Relaxed structures: Pmmn Cu3Ge(100) on Fm-3m Cu(111)

1 cell of Cu3Ge(100) on 4 of Cu(111), with [001] along [1-21]; the film is strained by −3.3% and −3.3% in the plane and +3.5% along its normal. The learned potential PET-MAD placed the film on the substrate, for up to three pairs of terminations. DFT then relaxed up to 6 Å on each side of the interface, with the rest of the substrate held and the rest of the film rigid, and the same atoms of each slab alone.

The interface (42 Cu and 6 Ge atoms), relaxed in r2SCAN+rVV10:
48
Lattice="0 4.3716 0 -5.0479 0 0 0 0 38.4" pbc="T T F"
Cu -3.785 0.724 7.692
Cu -1.261 0.724 7.692
Cu -5.047 2.909 7.692
Cu -2.523 2.909 7.692
Cu -2.524 1.452 9.72
Cu 0 1.452 9.72
Cu -3.786 3.638 9.72
Cu -1.262 3.638 9.72
Cu -5.043 0.002 11.752
Cu -2.519 0.002 11.752
Cu -3.781 2.188 11.752
Cu -1.257 2.188 11.752
Cu -3.786 0.739 13.797
Cu -1.262 0.739 13.8
Cu -2.523 2.925 13.804
Cu 0 2.925 13.804
Cu -3.789 3.655 15.85
Cu -2.527 1.465 15.851
Cu -0.004 1.465 15.851
Cu -1.265 3.649 15.855
Cu -5.043 0.017 17.891
Cu -2.542 0.017 17.891
Cu -3.793 2.212 17.899
Cu -1.269 2.209 17.901
Cu -3.794 0.742 19.983
Ge -1.27 0.735 19.997
Cu -2.54 2.94 19.996
Cu -0.001 2.94 19.997
Ge -3.796 2.232 22.14
Cu -2.532 0.021 22.16
Cu -0.012 0.02 22.16
Cu -1.272 2.217 22.156
Cu -3.797 0.739 24.314
Ge -1.273 0.727 24.332
Cu -2.537 2.938 24.314
Cu -0.01 2.938 24.314
Cu -2.534 0.024 26.491
Cu -0.013 0.024 26.491
Ge -3.797 2.238 26.464
Cu -1.274 2.208 26.497
Ge -1.275 0.731 28.64
Cu -3.797 0.785 28.609
Cu -5.046 2.946 28.613
Cu -2.548 2.945 28.613
Cu -2.541 0.043 30.743
Cu -0.001 0.043 30.744
Cu -1.274 2.229 30.773
Ge -3.797 2.245 30.876

The strained slab of Pmmn Cu3Ge(100) alone (18 Cu and 6 Ge atoms), relaxed in r2SCAN+rVV10:
24
Lattice="0 4.3716 0 -5.0479 0 0 0 0 24" pbc="T T F"
Ge -1.279 0.714 6.492
Cu -3.803 0.719 6.566
Cu -2.536 2.918 6.603
Cu -0.023 2.917 6.603
Ge -3.804 2.215 8.695
Cu -2.527 0.015 8.759
Cu -0.033 0.015 8.758
Cu -1.28 2.192 8.75
Cu -3.804 0.734 10.896
Ge -1.28 0.724 10.931
Cu -2.545 2.929 10.893
Cu -0.015 2.929 10.893
Ge -3.805 2.221 13.042
Cu -2.541 0.007 13.068
Cu -0.02 0.007 13.069
Cu -1.282 2.191 13.074
Ge -1.282 0.714 15.218
Cu -3.805 0.769 15.187
Cu -2.555 2.929 15.19
Cu -0.005 2.929 15.19
Cu -2.549 0.026 17.32
Cu -0.008 0.026 17.322
Cu -1.281 2.212 17.35
Ge -3.804 2.228 17.453
